Relaxed surfaces of CsLa12Zn6Ge5AsO13 (P21/m)

Miller indices refer to the conventional cell with roughly a = 7.2 Å, b = 4.1 Å, c = 50.8 Å, beta = 92.7°. A slab's termination, or an adsorbate's site, needn't be the most stable one. Unless it was free, the lattice is the bulk crystal's, which may come from another functional.

A (212) slab (8 As, 8 Cs, 40 Ge, 96 La, 104 O and 48 Zn atoms), relaxed in r2SCAN with the first 130 atoms held:
304
Lattice="10.951 0 0 4.7225 51.2099 0 0 0 29.406" pbc="T T F"
La 5.869 1.527 12.44
La 8.215 4.536 12.41
Zn 4.304 14.826 12.502
O 7.461 33.596 12.46
La 1.958 12.389 12.613
Zn 2.729 28.693 12.632
O 5.895 47.53 12.61
O 3.522 0.093 12.692
Zn 8.97 22.742 12.68
Cs 11.38 25.677 12.715
O 5.868 3.871 12.772
La 9.806 39.011 12.77
O 4.306 17.811 12.927
Zn 7.458 36.577 12.88
La 5.896 49.873 12.944
La 14.499 46.866 12.972
La 8.215 9.283 13.084
O 13.724 31.69 13.108
O 9.805 41.385 13.106
Ge 12.152 44.428 13.082
Zn 5.868 6.848 13.194
Ge 6.668 22.594 13.168
La 1.956 17.146 13.286
La 4.316 20.178 13.275
Ge 5.112 36.509 13.327
O 7.459 39.553 13.303
O 14.499 49.232 13.308
O 1.174 1.978 13.415
O 8.215 11.657 13.421
Ge 10.562 14.7 13.397
La 11.357 31.032 13.448
La 13.717 34.064 13.438
Zn 9.805 44.362 13.529
Ge 3.521 6.782 13.641
O 5.868 9.825 13.617
O 1.95 19.52 13.615
Ge 9.005 28.616 13.555
La 7.459 41.927 13.64
La 9.778 1.337 13.78
La 1.174 4.343 13.751
Zn 8.215 14.633 13.844
O 11.368 33.399 13.796
La 5.868 12.198 13.953
Cs 4.293 25.532 14.009
Zn 6.703 28.468 14.043
O 9.805 47.339 13.952
O 12.152 51.117 14.031
O 9.779 3.68 14.113
Zn 12.944 22.517 14.091
La 13.715 38.821 14.111
Zn 11.37 36.383 14.222
O 8.213 17.614 14.264
La 7.459 46.674 14.314
La 9.805 49.683 14.283
La 1.174 9.092 14.425
O 6.667 31.528 14.435
O 13.716 41.195 14.448
Ge 5.111 44.237 14.423
Zn 9.778 6.657 14.536
As 10.553 22.347 14.472
La 5.869 16.936 14.627
La 8.203 19.985 14.589
O 11.369 39.364 14.645
O 7.459 49.039 14.65
Ge 3.52 14.507 14.736
Ge 9.023 36.322 14.67
O 5.084 1.79 14.756
O 1.174 11.465 14.761
La 4.34 30.844 14.817
La 6.674 33.893 14.779
As 12.941 28.483 14.934
Zn 13.716 44.172 14.87
Ge 7.432 6.592 14.983
O 9.778 9.635 14.958
O 5.876 19.301 14.971
La 11.369 41.737 14.981
La 2.739 1.147 15.123
La 5.084 4.155 15.092
O 4.33 33.215 15.142
Zn 12.125 14.446 15.184
La 9.779 12.008 15.295
Zn 10.55 28.312 15.315
O 13.715 47.149 15.293
Zn 5.84 22.361 15.363
Cs 8.25 25.297 15.398
O 5.114 50.922 15.375
O 2.738 3.491 15.455
La 6.675 38.631 15.453
O 12.127 17.43 15.61
Zn 4.328 36.196 15.562
La 13.716 49.493 15.626
La 11.369 46.486 15.655
La 5.084 8.902 15.766
O 10.593 31.31 15.791
O 6.675 41.004 15.789
Ge 9.022 44.047 15.765
Zn 2.738 6.467 15.877
Ge 3.538 22.213 15.851
La 9.777 16.765 15.968
La 12.137 19.797 15.958
Ge 12.932 36.129 16.009
O 4.328 39.172 15.985
O 11.369 48.851 15.991
O 8.995 1.597 16.098
O 5.084 11.276 16.103
Ge 7.432 14.32 16.079
La 8.227 30.651 16.131
La 10.587 33.683 16.12
Ge 5.875 28.236 16.238
Zn 6.675 43.981 16.212
Ge 11.342 6.402 16.324
O 2.738 9.444 16.3
O 9.77 19.139 16.298
La 4.328 41.546 16.322
La 8.995 3.963 16.434
La 6.647 0.956 16.462
Zn 5.085 14.253 16.526
O 8.237 33.018 16.479
La 2.737 11.818 16.636
O 6.675 46.958 16.634
Cs 12.114 25.152 16.691
Zn 3.573 28.087 16.726
O 9.021 50.736 16.714
O 6.648 3.299 16.796
Zn 9.814 22.136 16.774
La 10.585 38.441 16.793
O 5.082 17.234 16.946
Zn 8.239 36.003 16.904
La 4.328 46.294 16.996
La 6.674 49.302 16.966
Cs 2.514 24.109 8.612
Ge 3.8 37.077 8.91
Zn 6.108 37.107 9.031
Cs 8.503 25.614 9.142
Ge 2.282 7.33 9.256
Zn 4.597 7.282 9.349
La 7.298 9.925 9.267
O 12.864 32.198 9.341
As 8.191 29.274 9.511
O 0.406 2.49 9.573
O 7.437 12.147 9.609
La 10.68 31.487 9.627
La 12.847 34.478 9.56
La 11.285 4.734 9.803
O 5.264 10.5 9.876
O 10.705 33.777 9.981
La 5.239 12.803 10.133
Ge 4.502 45.096 10.072
La 9.085 1.752 10.156
La 12.885 39.437 10.248
O 8.983 48.008 10.206
Ge 5.111 25.768 10.28
Zn 10.33 36.926 10.328
O 9.188 4.086 10.358
Zn 8.929 7.166 10.383
Ge 3.012 15.12 10.367
Zn 3.195 27.275 10.446
La 6.811 47.287 10.441
O 7.019 0.375 10.519
O 7.433 18.229 10.503
Zn 6.357 27.948 10.477
Ge 8.009 36.902 10.47
La 11.34 9.618 10.594
La 9.022 50.234 10.586
Ge 12.211 28.843 10.717
O 5.732 32.162 10.702
O 12.856 41.677 10.696
Ge 6.551 7.152 10.784
La 5.238 17.486 10.786
La 7.305 20.484 10.816
La 3.557 31.38 10.806
O 10.729 39.941 10.85
O 6.787 49.664 10.758
O 4.141 2.34 10.876
O 8.925 10.102 10.916
La 5.834 34.375 10.894
Zn 13.295 44.727 10.884
O 11.205 11.82 11.091
O 5.261 19.756 11.147
La 10.675 42.241 11.109
La 1.841 1.664 11.188
La 4.23 4.568 11.172
Zn 11.788 15.018 11.216
Zn 9.747 28.639 11.229
O 3.465 33.821 11.167
La 9.013 12.556 11.304
Zn 3.623 36.771 11.357
O 1.893 4.065 11.486
Zn 4.912 23.505 11.519
O 10.353 0.428 11.586
La 5.854 39.223 11.584
Ge 8.333 44.619 11.589
Zn 2.041 6.997 11.703
As 2.585 22.549 11.7
La 10.554 46.994 11.659
O 12.735 47.679 11.687
La 4.307 9.491 11.763
O 9.851 31.809 11.784
Ge 6.73 14.907 11.936
O 11.227 18.079 11.918
Ge 12.167 36.687 11.905
La 12.821 49.974 11.868
La 9.021 17.356 11.974
La 7.389 31.15 12.04
O 14.45 39.643 11.978
Zn 5.899 44.489 12.012
O 4.318 11.896 12.134
La 11.377 20.341 12.103
La 9.773 34.197 12.081
O 5.771 41.398 12.096
O 10.485 49.424 12.095
O 8.188 2.242 12.244
Ge 10.57 7.017 12.221
O 1.994 9.963 12.298
O 8.977 19.799 12.299
As 5.089 29.054 12.317
La 14.536 42.118 12.289
La 8.958 8.711 17.117
As 7.454 21.775 17.089
O 3.566 31.03 17.107
O 10.549 40.866 17.108
Ge 12.924 43.812 17.185
O 15.307 48.587 17.162
O 2.058 1.405 17.311
O 6.772 9.431 17.31
La 2.77 16.632 17.325
La 12.117 30.488 17.303
O 8.225 38.933 17.272
Zn 6.645 6.341 17.394
O 9.044 11.186 17.428
La 5.154 19.68 17.366
La 3.523 33.473 17.432
La 10.673 0.855 17.538
Ge 11.327 14.142 17.501
O 12.267 32.75 17.488
Ge 5.813 35.922 17.47
O 2.692 19.02 17.622
La 8.236 41.338 17.643
O 10.76 3.15 17.719
La 1.99 3.835 17.747
As 9.958 28.28 17.706
Zn 10.503 43.832 17.703
Ge 4.21 6.21 17.817
La 6.689 11.606 17.822
O 13.141 50.401 17.82
Zn 7.631 27.325 17.887
O 10.65 46.764 17.92
Zn 8.92 14.058 18.049
La 3.53 38.273 18.102
O 9.078 17.008 18.239
Zn 2.797 22.19 18.177
Zn 11.706 35.812 18.19
La 8.313 46.261 18.234
La 10.703 49.165 18.218
La 1.868 8.588 18.298
O 7.282 31.073 18.259
O 12.289 39.009 18.315
Zn 10.199 6.102 18.522
La 6.709 16.454 18.512
O 14.569 40.727 18.49
O 8.402 48.489 18.53
O 5.756 1.165 18.648
O 1.814 10.888 18.556
La 8.987 19.449 18.6
La 5.238 30.345 18.59
La 7.306 33.343 18.62
Ge 5.992 43.677 18.622
O 10.638 9.152 18.71
O 6.811 18.667 18.704
Ge 11.283 21.986 18.689
La 3.521 0.595 18.82
La 12.154 41.211 18.812
Ge 4.534 13.928 18.936
Zn 6.186 22.881 18.929
O 5.11 32.6 18.903
O 5.524 50.454 18.887
La 5.733 3.542 18.965
Zn 9.348 23.554 18.96
Ge 9.531 35.709 19.039
Zn 14.565 43.663 19.023
O 14.306 46.744 19.048
Zn 2.213 13.903 19.078
Ge 7.432 25.061 19.126
O 3.56 2.821 19.2
La 10.61 11.392 19.158
La 14.41 49.077 19.25
Ge 8.042 5.733 19.334
La 7.304 38.026 19.273
O 1.838 17.052 19.425
O 7.279 40.329 19.53
La 12.209 46.095 19.603
La 10.647 16.351 19.846
La 1.863 19.342 19.779
O 5.106 38.682 19.797
O 12.137 48.339 19.833
As 4.352 21.555 19.895
O 10.63 18.631 20.065
La 5.245 40.904 20.14
Zn 7.946 43.547 20.057
Ge 10.261 43.499 20.15
Cs 4.04 25.215 20.264
Zn 6.435 13.723 20.375
Ge 8.743 13.752 20.496
Cs 10.029 26.72 20.794

A (21-3) slab (8 As, 8 Cs, 40 Ge, 96 La, 104 O and 48 Zn atoms), relaxed in r2SCAN with the first 130 atoms held:
304
Lattice="10.951 0 0 0.0215 51.098 0 0 0 28.6628" pbc="T T F"
O 0.379 20.249 12.141
O 3.538 49.849 12.111
La 9.775 5.137 12.222
As 8.983 23.201 12.225
La 1.973 34.76 12.179
O 1.169 0.759 12.313
Zn 2.733 15.428 12.298
Cs 6.679 26.291 12.344
Zn 10.578 37.188 12.331
Zn 5.884 45.039 12.258
Zn 7.428 7.574 12.372
La 0.386 17.872 12.446
Ge 4.304 29.347 12.383
La 3.538 47.478 12.407
O 9.774 2.767 12.519
O 1.966 32.388 12.468
O 5.884 42.056 12.631
O 7.428 4.591 12.746
O 2.734 12.441 12.673
O 10.58 34.201 12.708
Ge 5.081 7.628 12.821
Ge 8.231 37.241 12.779
Zn 2.002 29.332 12.893
La 5.884 39.677 12.929
La 9.794 50.54 12.933
La 7.429 2.242 13.041
La 2.734 10.063 12.971
La 0.388 13.105 13.045
La 6.633 20.954 12.958
La 10.59 31.828 13.016
La 3.538 42.719 13.004
Zn 4.269 23.449 13.081
Ge 8.991 15.541 13.195
Ge 1.19 45.154 13.153
O 9.795 48.191 13.228
O 0.387 10.726 13.343
O 6.642 18.581 13.267
O 3.538 40.341 13.302
O 4.305 20.394 13.506
La 5.886 34.91 13.528
O 7.448 50.015 13.455
La 2.734 5.304 13.567
Zn 6.645 15.594 13.644
Ge 1.967 23.434 13.591
Cs 10.543 26.491 13.63
Zn 9.795 45.208 13.602
O 5.082 0.925 13.661
Zn 0.387 7.742 13.717
As 8.24 29.58 13.749
Zn 3.538 37.354 13.676
La 4.299 18.021 13.796
O 5.892 32.533 13.834
La 7.448 47.645 13.752
O 2.734 2.933 13.864
O 6.644 12.611 14.017
O 3.536 34.363 14.049
O 9.794 42.224 13.975
O 0.388 4.758 14.091
Ge 1.192 37.412 14.125
Ge 8.992 7.796 14.165
Zn 5.849 29.516 14.161
La 6.644 10.232 14.315
La 10.566 21.132 14.328
La 3.526 31.987 14.335
La 9.795 39.845 14.274
La 7.448 42.887 14.348
La 2.755 50.709 14.279
La 0.387 2.41 14.384
La 4.297 13.273 14.389
Ge 1.95 15.706 14.538
Zn 8.243 23.603 14.502
Ge 5.101 45.322 14.497
O 10.556 18.756 14.614
O 7.448 40.508 14.646
O 2.754 48.36 14.572
O 4.298 10.895 14.687
O 8.2 20.585 14.829
O 0.407 50.186 14.799
La 6.644 5.474 14.911
As 5.852 23.538 14.913
La 9.794 35.097 14.867
Zn 2.754 45.376 14.946
O 8.989 1.096 15.002
Zn 10.554 15.765 14.986
Cs 3.549 26.628 15.032
Zn 7.448 37.525 15.019
Zn 4.298 7.911 15.061
La 8.206 18.209 15.134
Ge 1.174 29.684 15.072
La 0.407 47.815 15.096
O 6.644 3.103 15.207
O 9.787 32.725 15.157
O 2.754 42.392 15.32
O 4.298 4.928 15.435
O 10.554 12.778 15.361
O 7.45 34.538 15.396
Ge 1.951 7.965 15.509
Ge 5.101 37.577 15.468
La 3.502 21.291 15.647
Zn 9.823 29.669 15.581
La 2.754 40.014 15.617
La 6.664 50.876 15.622
La 4.298 2.579 15.73
La 10.555 10.4 15.659
La 8.208 13.441 15.734
La 7.46 32.165 15.705
La 0.407 43.056 15.692
Zn 1.139 23.786 15.77
Ge 9.011 45.49 15.842
Ge 5.861 15.878 15.883
O 6.664 48.528 15.917
O 8.208 11.063 16.031
O 3.512 18.917 15.955
O 0.407 40.678 15.99
O 4.318 50.352 16.144
O 1.175 20.73 16.194
La 2.756 35.247 16.217
O 1.951 1.261 16.349
La 10.555 5.64 16.255
Zn 3.514 15.93 16.332
Ge 9.788 23.771 16.279
Cs 7.413 26.827 16.319
Zn 6.664 45.544 16.29
Zn 8.208 8.079 16.405
As 5.11 29.917 16.438
Zn 0.408 37.691 16.365
La 4.318 47.982 16.44
La 1.168 18.358 16.484
O 2.762 32.87 16.522
O 10.555 3.269 16.552
La 8.799 4.499 8.375
Ge 3.808 7.071 8.425
Zn 6.126 7.181 8.481
Cs 9.86 26.346 8.616
O 8.97 2.299 8.662
O 1.966 11.932 8.849
Ge 8.424 14.896 8.807
O 6.795 3.984 9.045
La 1.912 9.664 9.044
La 10.718 12.645 9.195
La 5.645 20.376 9.152
Ge 7.616 29.04 9.227
As 0.707 22.916 9.294
La 6.682 1.694 9.445
Zn 2.994 23.073 9.417
O 5.722 18.207 9.541
Zn 10.449 7.301 9.578
O 10.748 10.339 9.553
Zn 6.271 15.071 9.629
La 1.896 4.754 9.667
O 3.568 19.854 9.709
La 4.926 34.343 9.688
Ge 10.899 36.9 9.843
Zn 2.262 36.99 9.804
Ge 8.085 7.302 9.929
O 1.767 2.485 9.962
La 3.55 17.528 9.959
O 4.678 0.53 10.116
O 10.443 4.299 10.057
O 5.001 32.173 10.081
O 9.024 41.71 10.145
Cs 2.856 26.537 10.246
O 2.859 33.81 10.238
Ge 4.538 44.661 10.206
La 10.439 1.92 10.422
O 5.694 12.009 10.423
La 3.496 12.784 10.384
Ge 1.262 15.227 10.368
Zn 5.654 28.898 10.416
La 8.984 39.453 10.36
La 5.798 9.787 10.464
La 9.761 20.639 10.475
Zn 7.308 23.226 10.518
La 2.825 31.488 10.505
La 6.817 42.417 10.497
La 1.926 50.268 10.572
O 3.442 10.299 10.707
O 7.375 20.228 10.724
Ge 4.976 23.124 10.713
Zn 9.765 15.336 10.801
La 5.839 5.02 10.92
Zn 3.561 7.408 10.884
O 9.647 18.478 10.911
As 0.532 29.327 10.94
O 6.862 40.092 10.862
Zn 2.345 44.891 10.941
O 1.793 48.049 10.877
O 10.615 49.794 10.855
La 9.008 34.6 11.027
Zn 6.586 37.092 10.972
La 7.469 17.7 11.064
O 7.972 0.799 11.158
Zn 9.043 29.172 11.185
Ge 4.214 37.091 11.249
La 10.609 47.411 11.18
O 5.803 2.755 11.345
O 6.609 34.192 11.307
O 3.428 4.471 11.381
Ge 1.148 7.391 11.387
O 9.797 12.301 11.382
O 8.888 32.422 11.496
La 9.786 9.905 11.629
La 6.721 31.666 11.616
La 3.524 2.094 11.657
La 7.441 12.914 11.69
La 2.704 20.776 11.696
Zn 0.517 23.408 11.672
O 1.792 41.816 11.695
La 10.553 42.581 11.681
Ge 8.317 44.996 11.678
Ge 5.084 15.411 11.796
La 1.895 39.598 11.758
La 5.814 50.356 11.843
O 7.462 10.498 12.026
O 2.734 18.396 11.996
O 10.502 40.103 12.026
O 5.745 48.109 12.285
O 8.347 5.009 16.378
O 3.591 13.016 16.637
O 6.63 42.62 16.636
O 0.407 34.722 16.667
La 8.278 2.763 16.82
La 1.246 13.521 16.905
Ge 9.008 37.707 16.866
Ge 5.775 8.123 16.984
La 3.54 10.538 16.981
O 1.349 11.302 16.968
La 7.371 21.453 17.047
Zn 2.624 29.711 16.99
La 0.438 32.342 16.967
La 6.652 40.204 16.973
La 4.307 43.213 17.034
La 10.568 51.024 17.006
O 5.204 20.697 17.166
O 4.295 40.818 17.281
Ge 1.993 45.728 17.276
O 10.665 48.648 17.282
O 8.289 50.363 17.318
Ge 9.878 16.027 17.414
O 7.483 18.927 17.356
O 6.099 1.222 17.505
La 3.484 5.707 17.483
Zn 5.049 23.947 17.478
La 5.085 18.519 17.636
La 6.623 35.418 17.599
Zn 0.796 8.227 17.722
Zn 7.506 16.027 17.691
As 2.609 23.792 17.723
La 8.253 48.098 17.743
O 3.477 3.324 17.808
O 1.348 5.07 17.786
O 7.23 13.027 17.8
O 4.445 34.641 17.752
Zn 10.531 45.71 17.779
Ge 9.116 29.994 17.95
O 6.717 32.89 17.938
Zn 4.327 37.783 17.861
O 10.65 42.82 17.956
La 1.216 2.851 18.09
Zn 6.784 29.893 18.145
La 3.631 0.101 18.24
La 7.275 10.702 18.166
La 0.316 21.631 18.158
Zn 8.438 24.221 18.246
La 4.331 32.479 18.188
O 8.398 41.11 18.239
La 8.294 43.331 18.198
La 5.108 13.666 18.303
Ge 1.879 37.892 18.295
La 10.596 40.334 18.279
O 0.283 19.308 18.425
Cs 0.285 26.581 18.417
O 9.393 1.491 18.547
Ge 9.554 8.458 18.457
O 5.068 11.408 18.518
O 9.092 20.946 18.581
O 3.649 48.819 18.606
La 10.542 35.591 18.704
Ge 6.007 45.817 18.733
O 1.374 50.634 18.701
Ge 3.193 16.219 18.819
Zn 0.88 16.128 18.859
La 9.166 18.775 18.975
O 10.524 33.265 18.954
Zn 7.821 38.047 19.034
La 1.245 48.364 18.995
O 8.37 34.912 19.122
O 3.344 42.779 19.11
Zn 3.644 45.818 19.085
La 7.388 0.327 19.218
Zn 0.147 30.045 19.246
Ge 6.477 24.079 19.436
As 2.435 30.203 19.368
La 8.447 32.742 19.51
La 3.374 40.473 19.467
La 1.229 43.455 19.619
O 7.298 49.135 19.617
O 1.175 41.187 19.813
Ge 5.668 38.222 19.856
Cs 4.232 26.772 20.046
O 5.122 50.82 20.001
Zn 7.966 45.937 20.182
Ge 10.285 46.048 20.238
La 5.293 48.62 20.288

A (21-3) slab (8 As, 8 Cs, 40 Ge, 96 La, 104 O and 48 Zn atoms), relaxed in r2SCAN with the first 142 atoms held:
304
Lattice="10.951 0 0 0.0215 51.098 0 0 0 29.8286" pbc="T T F"
Ge 1.171 15.204 12.434
Ge 4.321 44.817 12.392
O 9.773 18.244 12.505
O 6.668 40.004 12.54
O 1.974 47.854 12.467
O 3.518 10.389 12.582
O 7.436 20.057 12.745
O 10.579 49.678 12.694
La 5.864 4.967 12.806
Ge 5.098 23.098 12.83
La 9.016 34.573 12.767
Zn 1.974 44.871 12.841
O 8.212 0.588 12.9
Zn 9.775 15.257 12.882
Cs 2.723 26.154 12.869
Zn 6.669 37.017 12.915
Zn 3.518 7.406 12.955
La 7.429 17.685 13.034
As 0.419 29.244 12.988
La 10.578 47.308 12.991
O 5.864 2.596 13.102
O 9.023 32.196 13.072
O 1.974 41.887 13.214
O 3.518 4.422 13.329
O 9.775 12.274 13.255
O 6.667 34.026 13.287
Ge 1.171 7.46 13.404
Zn 8.979 29.179 13.4
Ge 4.322 37.075 13.363
La 1.974 39.509 13.513
La 5.885 50.372 13.518
La 3.517 2.073 13.623
La 9.775 9.895 13.554
La 7.428 12.936 13.627
La 2.746 20.795 13.567
La 6.657 31.65 13.573
La 10.578 42.55 13.587
Zn 0.423 23.266 13.74
Ge 8.231 44.985 13.736
Ge 5.08 15.37 13.777
O 5.884 48.023 13.811
O 7.428 10.558 13.926
O 2.735 18.419 13.853
O 10.578 40.171 13.885
O 3.538 49.849 14.038
La 9.775 5.137 14.15
O 0.379 20.249 14.068
La 1.973 34.76 14.106
O 1.169 0.759 14.24
Zn 2.733 15.428 14.225
As 8.983 23.201 14.152
Zn 5.884 45.039 14.185
Zn 7.428 7.574 14.299
Cs 6.679 26.291 14.271
Ge 4.304 29.347 14.31
Zn 10.578 37.188 14.258
La 3.538 47.478 14.335
O 9.774 2.767 14.446
La 0.386 17.872 14.373
O 1.966 32.388 14.395
O 2.734 12.441 14.6
O 10.58 34.201 14.635
O 5.884 42.056 14.559
O 7.428 4.591 14.673
Ge 5.081 7.628 14.748
Ge 8.231 37.241 14.707
Zn 2.002 29.332 14.82
La 2.734 10.063 14.898
La 6.633 20.954 14.885
La 10.59 31.828 14.943
La 5.884 39.677 14.856
La 3.538 42.719 14.931
La 9.794 50.54 14.86
La 7.429 2.242 14.968
La 0.388 13.105 14.972
Zn 4.269 23.449 15.008
Ge 8.991 15.541 15.122
Ge 1.19 45.154 15.08
O 6.642 18.581 15.194
O 3.538 40.341 15.229
O 9.795 48.191 15.155
O 0.387 10.726 15.27
O 4.305 20.394 15.433
O 7.448 50.015 15.382
La 2.734 5.304 15.494
Ge 1.967 23.434 15.518
La 5.886 34.91 15.455
Zn 9.795 45.208 15.529
O 5.082 0.925 15.588
Zn 0.387 7.742 15.644
Zn 6.645 15.594 15.571
Cs 10.543 26.491 15.557
Zn 3.538 37.354 15.603
La 4.299 18.021 15.723
As 8.24 29.58 15.676
La 7.448 47.645 15.679
O 2.734 2.933 15.791
O 5.892 32.533 15.761
O 6.644 12.611 15.944
O 9.794 42.224 15.903
O 0.388 4.758 16.018
O 3.536 34.363 15.976
Ge 8.992 7.796 16.092
Zn 5.849 29.516 16.088
Ge 1.192 37.412 16.052
La 6.644 10.232 16.242
La 9.795 39.845 16.201
La 2.755 50.709 16.206
La 0.387 2.41 16.311
La 4.297 13.273 16.316
La 10.566 21.132 16.255
La 3.526 31.987 16.262
La 7.448 42.887 16.275
Zn 8.243 23.603 16.429
Ge 5.101 45.322 16.425
Ge 1.95 15.706 16.465
O 10.556 18.756 16.541
O 2.754 48.36 16.499
O 4.298 10.895 16.614
O 7.448 40.508 16.573
O 0.407 50.186 16.726
La 6.644 5.474 16.838
O 8.2 20.585 16.756
As 5.852 23.538 16.841
La 9.794 35.097 16.794
O 8.989 1.096 16.929
Zn 10.554 15.765 16.914
Zn 7.448 37.525 16.946
Zn 2.754 45.376 16.873
Zn 4.298 7.911 16.988
Cs 3.549 26.628 16.96
Ge 1.174 29.684 16.999
La 0.407 47.815 17.023
O 6.644 3.103 17.135
La 8.206 18.209 17.062
O 9.787 32.725 17.084
O 2.754 42.392 17.247
O 10.554 12.778 17.288
O 7.45 34.538 17.323
O 4.298 4.928 17.362
Ge 1.951 7.965 17.437
Ge 5.101 37.577 17.395
La 8.857 20.057 8.431
As 3.904 22.374 8.529
Zn 6.168 22.679 8.589
O 8.985 17.846 8.709
La 4.92 4.359 8.96
Ge 10.899 6.939 9.017
O 6.835 19.511 9.019
Zn 2.27 7.022 9.094
O 5.081 2.151 9.244
La 6.779 17.171 9.223
Ge 4.558 14.847 9.35
O 8.981 11.753 9.454
Cs 5.87 26.115 9.489
O 2.904 3.839 9.624
La 8.949 9.45 9.645
La 6.797 12.425 9.763
La 1.935 20.303 9.766
Ge 8.112 22.893 9.907
Zn 10.415 23.005 9.906
La 2.794 1.548 10.019
Zn 6.594 7.082 10.049
O 6.816 10.156 10.128
O 10.485 19.876 10.063
La 8.945 4.598 10.246
Zn 2.399 14.911 10.247
O 1.799 18.12 10.17
La 10.552 17.375 10.394
Ge 6.976 36.664 10.439
Zn 9.285 36.782 10.386
O 8.821 2.323 10.548
Ge 4.221 7.156 10.548
Cs 10.382 26.803 10.521
O 0.793 0.364 10.689
O 6.548 4.137 10.66
O 5.13 41.561 10.71
Ge 0.59 44.382 10.797
O 1.796 11.872 10.92
La 5.839 20.447 10.938
Zn 3.706 23.041 10.87
La 5.105 39.305 10.943
La 6.545 1.764 11.004
La 1.886 9.614 11.026
La 10.543 12.594 10.964
Ge 8.268 15.039 10.966
La 2.93 42.262 11.091
O 5.852 18.053 11.228
La 8.96 50.098 11.169
O 10.498 10.152 11.291
Ge 7.645 28.722 11.326
O 3.517 19.946 11.426
As 1.232 22.886 11.438
O 6.713 49.605 11.441
La 1.936 4.865 11.494
Zn 10.602 7.232 11.474
Zn 5.809 15.066 11.487
O 3 39.933 11.47
Zn 9.355 44.715 11.531
O 8.84 47.862 11.494
La 5.049 34.346 11.6
O 4.067 0.626 11.731
La 3.5 17.525 11.7
Zn 2.554 36.879 11.687
Ge 0.224 36.911 11.841
La 6.693 47.23 11.772
O 1.907 2.6 11.916
O 5.886 12.153 11.937
O 10.482 4.311 11.969
Ge 8.186 7.243 11.979
O 4.989 32.114 11.999
La 10.6 1.922 12.246
La 5.868 9.714 12.2
O 2.886 33.848 12.18
O 8.871 41.685 12.24
La 3.504 12.733 12.287
La 9.73 20.638 12.3
Zn 7.429 23.282 12.262
Zn 5.569 28.857 12.334
La 8.967 39.455 12.302
La 6.658 42.436 12.254
La 1.942 50.124 12.336
La 2.813 31.525 12.415
La 3.458 21.257 17.414
La 4.33 2.658 17.493
La 8.255 13.327 17.527
Zn 0.702 23.925 17.494
La 7.493 32.143 17.528
La 2.767 40.049 17.541
La 10.564 10.346 17.575
O 8.351 11.097 17.589
O 3.385 18.934 17.648
Zn 9.794 29.5 17.566
La 0.404 43.067 17.629
La 6.623 50.86 17.583
O 1.283 20.667 17.83
Ge 9.037 45.539 17.85
O 0.385 40.629 17.892
O 6.741 48.471 17.86
O 4.365 50.182 17.913
Ge 6.047 15.871 17.988
O 2.183 1.058 18.098
La 10.53 5.552 18.057
Zn 3.717 15.903 18.142
La 2.772 35.257 18.128
La 1.223 18.436 18.229
O 8.382 4.92 18.334
Zn 7.867 8.067 18.297
Zn 0.462 37.715 18.341
La 4.336 47.916 18.334
O 10.509 3.177 18.388
O 3.272 12.849 18.359
As 5.04 29.896 18.391
O 2.754 32.836 18.402
Zn 6.62 45.55 18.355
Ge 9.578 24.06 18.503
O 6.725 42.629 18.537
O 0.419 34.729 18.601
La 8.263 2.683 18.66
La 3.341 10.52 18.737
La 4.385 43.167 18.802
La 10.678 51.018 18.824
La 1.166 13.476 18.885
La 0.433 32.335 18.891
Ge 8.955 37.743 18.862
La 6.68 40.188 18.865
O 4.475 40.909 18.909
Ge 5.682 8.4 19.032
Zn 2.566 29.741 18.959
O 5.457 1.32 19.139
O 1.142 11.221 19.119
O 10.675 48.645 19.168
Cs 6.841 25.979 19.308
Ge 2.051 45.626 19.28
O 8.402 50.459 19.28
Zn 7.938 15.999 19.443
Ge 10.247 16.118 19.389
La 6.671 35.407 19.434
Zn 3.873 37.871 19.582
La 8.277 48.184 19.583
O 4.473 34.662 19.658
O 10.407 42.626 19.701
La 3.456 0.136 19.81
O 6.737 32.905 19.765
Zn 10.628 45.7 19.78
Zn 6.808 29.777 19.923
Ge 9.111 29.888 19.921
La 4.337 32.479 20.062
La 10.425 40.357 20.065
La 8.273 43.332 20.184
O 3.367 48.943 20.204
Cs 0.402 26.667 20.34
O 8.241 41.029 20.375
Ge 1.714 37.934 20.478
La 10.444 35.611 20.606
O 1.191 50.631 20.584
Zn 4.002 45.76 20.734
O 10.388 33.271 20.81
Ge 6.324 45.843 20.811
La 1.352 48.423 20.869
O 8.238 34.936 21.12
Zn 0.103 30.103 21.24
As 2.368 30.408 21.3
La 8.366 32.725 21.398
